Relaxed structures from a DFT study of a vacancy of Si in SiC (F-43m); 3C polytype

They can include metastable forms, forms that only their symmetry keeps from distorting, and reference structures, such as a clean host or a free molecule. Many lattices were held, and may come from another functional. Learned potentials proposed many of the starting structures, and made any amorphous part.

A supercell with the defect (108 C and 107 Si atoms, charge -1, net moment 3 μB), relaxed in HSE06:
215
Lattice="0 13.0701 0 -13.0701 0 0 0 0 13.0701" pbc="T T T"
Si -8.713 0 0
Si -4.356 0 0
Si -0.001 0 0
Si -10.889 2.176 0
Si -6.537 2.176 0
Si -2.179 2.184 0
Si -8.714 4.357 0
Si -0.008 4.365 0.005
Si -10.898 6.535 0
Si -6.529 6.535 0
Si -8.714 8.713 0
Si -4.348 8.705 0.005
Si -10.889 10.894 0
Si -6.537 10.894 0
Si -2.179 10.885 0
C -11.979 1.087 1.091
C -7.627 1.087 1.09
C -3.267 1.09 1.089
C -9.8 3.266 1.091
C -5.454 3.259 1.085
C -1.086 3.264 1.093
C -11.977 5.442 1.093
C -7.624 5.446 1.089
C -9.803 7.624 1.089
C -5.45 7.628 1.093
C -11.972 9.811 1.085
C -7.626 9.804 1.091
C -3.271 9.806 1.093
C -9.8 11.983 1.09
C -5.447 11.983 1.091
C -1.09 11.98 1.089
C -3.363 5.35 1.185
C -0.996 7.717 1.182
Si -10.892 -0.001 2.179
Si -6.535 0.001 2.178
Si -2.178 0 2.178
Si -8.712 2.178 2.178
Si -4.355 2.183 2.177
Si -0.001 2.179 2.178
Si -10.893 4.358 2.177
Si -6.53 4.358 2.177
Si -2.172 4.365 2.17
Si -8.714 6.535 2.178
Si -4.349 6.541 2.171
Si -0.008 6.53 2.17
Si -10.897 8.712 2.177
Si -6.535 8.713 2.178
Si -2.184 8.705 2.17
Si -8.714 10.891 2.178
Si -4.356 10.891 2.177
Si -0.001 10.887 2.177
C -9.802 1.089 3.268
C -5.446 1.09 3.268
C -1.088 1.087 3.269
C -11.979 3.266 3.269
C -7.624 3.267 3.268
C -3.264 3.259 3.276
C -9.8 5.444 3.269
C -5.454 5.45 3.276
C -1.086 5.442 3.271
C -11.972 7.621 3.276
C -7.626 7.626 3.269
C -3.271 7.628 3.271
C -9.803 9.803 3.268
C -5.447 9.804 3.269
C -1.093 9.811 3.276
C -11.98 11.98 3.268
C -7.625 11.981 3.268
C -3.269 11.983 3.269
Si -8.714 0 4.356
Si -4.357 0.001 4.356
Si 0 -0.001 4.357
Si -10.892 2.178 4.357
Si -6.534 2.179 4.356
Si -2.178 2.176 4.359
Si -8.712 4.357 4.357
Si -4.355 4.358 4.352
Si -0.001 4.357 4.356
Si -10.889 6.535 4.359
Si -6.537 6.535 4.359
Si -2.179 6.535 4.35
Si -8.715 8.714 4.356
Si -4.356 8.713 4.356
Si -0.001 8.712 4.351
Si -10.893 10.891 4.356
Si -6.535 10.892 4.356
Si -2.178 10.894 4.359
C -11.98 1.089 5.446
C -7.624 1.089 5.446
C -3.268 1.087 5.448
C -9.802 3.267 5.446
C -5.446 3.267 5.445
C -1.088 3.266 5.448
C -11.979 5.444 5.448
C -7.627 5.445 5.448
C -3.267 5.446 5.445
C -9.8 7.625 5.448
C -5.447 7.626 5.448
C -1.09 7.624 5.445
C -11.98 9.803 5.445
C -7.625 9.803 5.446
C -3.269 9.804 5.448
C -9.802 11.981 5.446
C -5.446 11.981 5.446
C -1.089 11.983 5.448
Si -10.892 0 6.535
Si -6.535 0 6.535
Si -2.178 0 6.535
Si -8.714 2.179 6.535
Si -4.357 2.179 6.534
Si 0 2.178 6.536
Si -10.892 4.356 6.536
Si -6.535 4.357 6.534
Si -2.179 4.357 6.535
Si -8.713 6.535 6.535
Si -4.356 6.535 6.535
Si -0.001 6.535 6.535
Si -10.892 8.714 6.534
Si -6.535 8.713 6.536
Si -2.178 8.713 6.535
Si -8.714 10.891 6.535
Si -4.357 10.891 6.536
Si 0 10.892 6.534
C -9.802 1.089 7.624
C -5.446 1.089 7.624
C -1.089 1.087 7.622
C -11.98 3.267 7.625
C -7.625 3.267 7.624
C -3.269 3.266 7.622
C -9.8 5.445 7.622
C -5.447 5.444 7.622
C -1.09 5.446 7.625
C -11.979 7.626 7.622
C -7.627 7.625 7.622
C -3.267 7.624 7.625
C -9.802 9.803 7.624
C -5.446 9.803 7.625
C -1.088 9.804 7.623
C -11.98 11.981 7.624
C -7.624 11.981 7.624
C -3.268 11.983 7.622
Si -8.714 0 8.714
Si -4.357 -0.001 8.714
Si 0 0.001 8.713
Si -10.893 2.179 8.714
Si -6.535 2.178 8.714
Si -2.178 2.176 8.711
Si -8.714 4.356 8.714
Si -4.356 4.357 8.714
Si -0.001 4.358 8.718
Si -10.889 6.535 8.711
Si -6.537 6.535 8.711
Si -2.179 6.535 8.72
Si -8.712 8.713 8.714
Si -4.355 8.712 8.719
Si -0.001 8.713 8.714
Si -10.892 10.892 8.713
Si -6.534 10.891 8.714
Si -2.178 10.894 8.711
C -11.98 1.09 9.802
C -7.625 1.089 9.802
C -3.269 1.087 9.801
C -9.803 3.267 9.802
C -5.447 3.266 9.801
C -1.093 3.259 9.794
C -11.972 5.449 9.794
C -7.626 5.444 9.801
C -3.271 5.442 9.799
C -9.801 7.626 9.801
C -5.454 7.621 9.794
C -1.086 7.627 9.799
C -11.98 9.804 9.801
C -7.624 9.803 9.802
C -3.264 9.811 9.794
C -9.802 11.981 9.802
C -5.446 11.98 9.802
C -1.088 11.983 9.801
Si -10.892 0.001 10.892
Si -6.535 -0.001 10.892
Si -2.179 0 10.892
Si -8.715 2.179 10.892
Si -4.356 2.179 10.893
Si -0.001 2.184 10.893
Si -10.897 4.358 10.893
Si -6.535 4.357 10.892
Si -2.184 4.365 10.901
Si -8.714 6.535 10.892
Si -4.348 6.53 10.9
Si -0.008 6.54 10.901
Si -10.893 8.712 10.893
Si -6.53 8.712 10.893
Si -2.173 8.704 10.901
Si -8.712 10.892 10.892
Si -4.355 10.887 10.893
Si -0.001 10.891 10.892
C -0.997 5.353 11.888
C -3.361 7.717 11.888
C -9.8 1.087 11.981
C -5.447 1.087 11.979
C -1.09 1.09 11.981
C -11.972 3.259 11.984
C -7.626 3.266 11.979
C -3.271 3.264 11.977
C -9.803 5.446 11.981
C -5.449 5.442 11.977
C -11.978 7.628 11.978
C -7.623 7.624 11.981
C -9.801 9.804 11.979
C -5.454 9.811 11.985
C -1.086 9.806 11.978
C -11.979 11.983 11.979
C -7.627 11.983 11.98
C -3.267 11.98 11.981
Si -4.349 4.364 13.065
Si -0.008 8.705 13.065

A supercell with the defect (108 C and 107 Si atoms, charge -1, net moment 1 μB), relaxed in HSE06:
215
Lattice="0 13.0701 0 -13.0701 0 0 0 0 13.0701" pbc="T T T"
Si -8.714 -0.001 0
Si -4.355 -0.001 -0.001
Si 0 0 -0.001
Si -10.89 2.178 -0.001
Si -2.178 2.185 0
Si -8.714 4.358 -0.001
Si -0.01 4.373 0.001
Si -6.529 6.535 0
Si -8.713 8.713 -0.001
Si -4.34 8.703 0.002
Si -10.889 10.894 0
Si -6.536 10.893 -0.001
C -11.979 1.087 1.09
C -7.628 1.085 1.09
C -3.267 1.09 1.089
C -9.8 3.266 1.091
C -5.46 3.254 1.089
C -1.086 3.265 1.092
C -11.976 5.443 1.092
C -7.623 5.446 1.089
C -9.803 7.624 1.088
C -5.448 7.627 1.092
C -11.972 9.812 1.083
C -7.626 9.804 1.09
C -3.27 9.807 1.092
C -9.8 11.983 1.089
C -5.447 11.983 1.091
C -1.089 11.981 1.088
C -3.403 5.31 1.225
C -1.003 7.71 1.17
Si -6.535 0 2.178
Si -2.177 -0.001 2.177
Si -8.713 2.178 2.178
Si -4.357 2.179 2.179
Si 0.001 2.179 2.177
Si -2.166 4.348 2.187
Si -10.892 4.358 2.176
Si -6.535 4.356 2.179
Si -8.714 6.536 2.177
Si -4.365 6.547 2.187
Si -0.01 6.533 2.162
Si -10.898 8.713 2.175
Si -6.534 8.714 2.177
Si -2.18 8.703 2.162
Si -8.715 10.892 2.178
Si -4.355 10.891 2.176
Si 0 10.886 2.175
Si -10.892 13.069 2.178
C -9.803 1.088 3.268
C -5.447 1.088 3.269
C -1.087 1.087 3.269
C -11.979 3.266 3.268
C -7.625 3.266 3.269
C -3.267 3.254 3.281
C -9.8 5.444 3.269
C -5.46 5.446 3.281
C -1.086 5.443 3.269
C -11.973 7.62 3.274
C -7.626 7.626 3.269
C -3.27 7.627 3.269
C -9.803 9.803 3.267
C -5.447 9.804 3.268
C -1.093 9.81 3.274
C -11.981 11.98 3.267
C -7.625 11.981 3.268
C -3.269 11.983 3.269
Si -0.001 8.713 4.35
Si -8.714 0 4.356
Si -4.356 0 4.357
Si -10.892 2.178 4.356
Si -6.535 2.178 4.357
Si -2.177 2.172 4.363
Si -13.069 4.358 4.356
Si -8.713 4.357 4.357
Si -4.357 4.356 4.356
Si -10.89 6.536 4.357
Si -6.541 6.536 4.363
Si -2.178 6.535 4.35
Si -8.715 8.714 4.356
Si -4.355 8.714 4.356
Si -10.893 10.891 4.355
Si -6.535 10.892 4.356
Si -2.177 10.893 4.357
Si 0.001 13.069 4.356
C -11.98 1.089 5.446
C -7.625 1.088 5.447
C -3.268 1.085 5.449
C -9.803 3.267 5.447
C -5.447 3.266 5.447
C -1.087 3.266 5.447
C -11.979 5.445 5.447
C -7.628 5.445 5.449
C -3.267 5.446 5.445
C -9.8 7.625 5.448
C -5.447 7.626 5.447
C -1.089 7.624 5.444
C -11.981 9.803 5.444
C -7.624 9.803 5.446
C -3.268 9.804 5.447
C -9.803 11.981 5.446
C -5.447 11.981 5.447
C -1.088 11.983 5.448
Si -10.892 0 6.535
Si -6.535 0 6.535
Si -2.178 -0.001 6.536
Si -8.714 2.179 6.535
Si -4.356 2.178 6.535
Si 0.001 2.179 6.536
Si -10.892 4.357 6.536
Si -6.535 4.357 6.535
Si -2.177 4.358 6.536
Si -8.714 6.535 6.536
Si -4.355 6.536 6.536
Si 0 6.536 6.535
Si -10.892 8.714 6.534
Si -6.534 8.714 6.536
Si -2.178 8.713 6.535
Si -8.713 10.892 6.535
Si -4.356 10.892 6.536
Si 0.001 10.892 6.534
C -9.803 1.089 7.624
C -5.447 1.088 7.624
C -1.088 1.087 7.622
C -11.981 3.268 7.625
C -7.625 3.267 7.624
C -3.269 3.266 7.622
C -9.8 5.446 7.622
C -5.447 5.444 7.622
C -1.089 5.447 7.624
C -11.979 7.626 7.622
C -7.626 7.625 7.622
C -3.267 7.624 7.624
C -9.802 9.803 7.624
C -5.446 9.803 7.625
C -1.087 9.804 7.622
C -11.98 11.981 7.623
C -7.624 11.981 7.624
C -3.267 11.983 7.622
Si -8.713 0 8.713
Si 0.001 0.001 8.714
Si -10.893 2.18 8.714
Si -6.535 2.178 8.713
Si -2.178 2.178 8.712
Si -8.715 4.357 8.713
Si -4.355 4.359 8.714
Si 0 4.36 8.719
Si -10.889 6.535 8.711
Si -6.536 6.536 8.712
Si -2.177 6.536 8.72
Si -8.712 8.714 8.714
Si -4.353 8.713 8.719
Si -0.001 8.713 8.714
Si -10.892 10.892 8.713
Si -6.533 10.891 8.714
Si -2.178 10.894 8.711
Si -4.356 13.069 8.713
C -11.981 1.09 9.802
C -7.624 1.089 9.802
C -3.268 1.087 9.801
C -9.803 3.268 9.802
C -5.447 3.267 9.801
C -1.093 3.261 9.795
C -7.626 5.445 9.801
C -3.27 5.443 9.798
C -11.972 5.452 9.793
C -9.8 7.626 9.801
C -5.452 7.62 9.795
C -1.085 7.628 9.798
C -11.979 9.804 9.801
C -7.623 9.803 9.802
C -3.261 9.812 9.793
C -9.802 11.981 9.802
C -5.446 11.98 9.802
C -1.087 11.983 9.801
Si -10.892 0.001 10.891
Si -2.178 0 10.892
Si -8.715 2.179 10.891
Si -4.355 2.179 10.89
Si -0.001 2.185 10.893
Si -10.898 4.36 10.892
Si -6.535 4.358 10.89
Si -2.18 4.373 10.902
Si -8.713 6.536 10.892
Si -4.34 6.533 10.902
Si -0.011 6.538 10.902
Si -10.893 8.713 10.893
Si -6.528 8.712 10.893
Si -2.175 8.703 10.902
Si -8.712 10.892 10.891
Si -4.353 10.886 10.892
Si -0.001 10.891 10.893
Si -6.534 13.069 10.891
C -1.003 5.366 11.895
C -3.348 7.71 11.895
C -9.8 1.087 11.98
C -5.447 1.087 11.979
C -1.089 1.091 11.981
C -11.973 3.261 11.985
C -7.626 3.266 11.979
C -3.27 3.265 11.978
C -9.803 5.447 11.981
C -5.448 5.443 11.978
C -11.977 7.628 11.977
C -7.622 7.624 11.981
C -9.8 9.804 11.979
C -5.452 9.81 11.985
C -1.085 9.807 11.977
C -11.979 11.983 11.979
C -7.626 11.983 11.98
C -3.267 11.981 11.981
Si -6.541 2.172 13.069
Si -4.365 4.348 13.058
Si -10.898 6.536 13.069
Si -0.011 8.703 13.066
Si -2.177 10.885 13.069
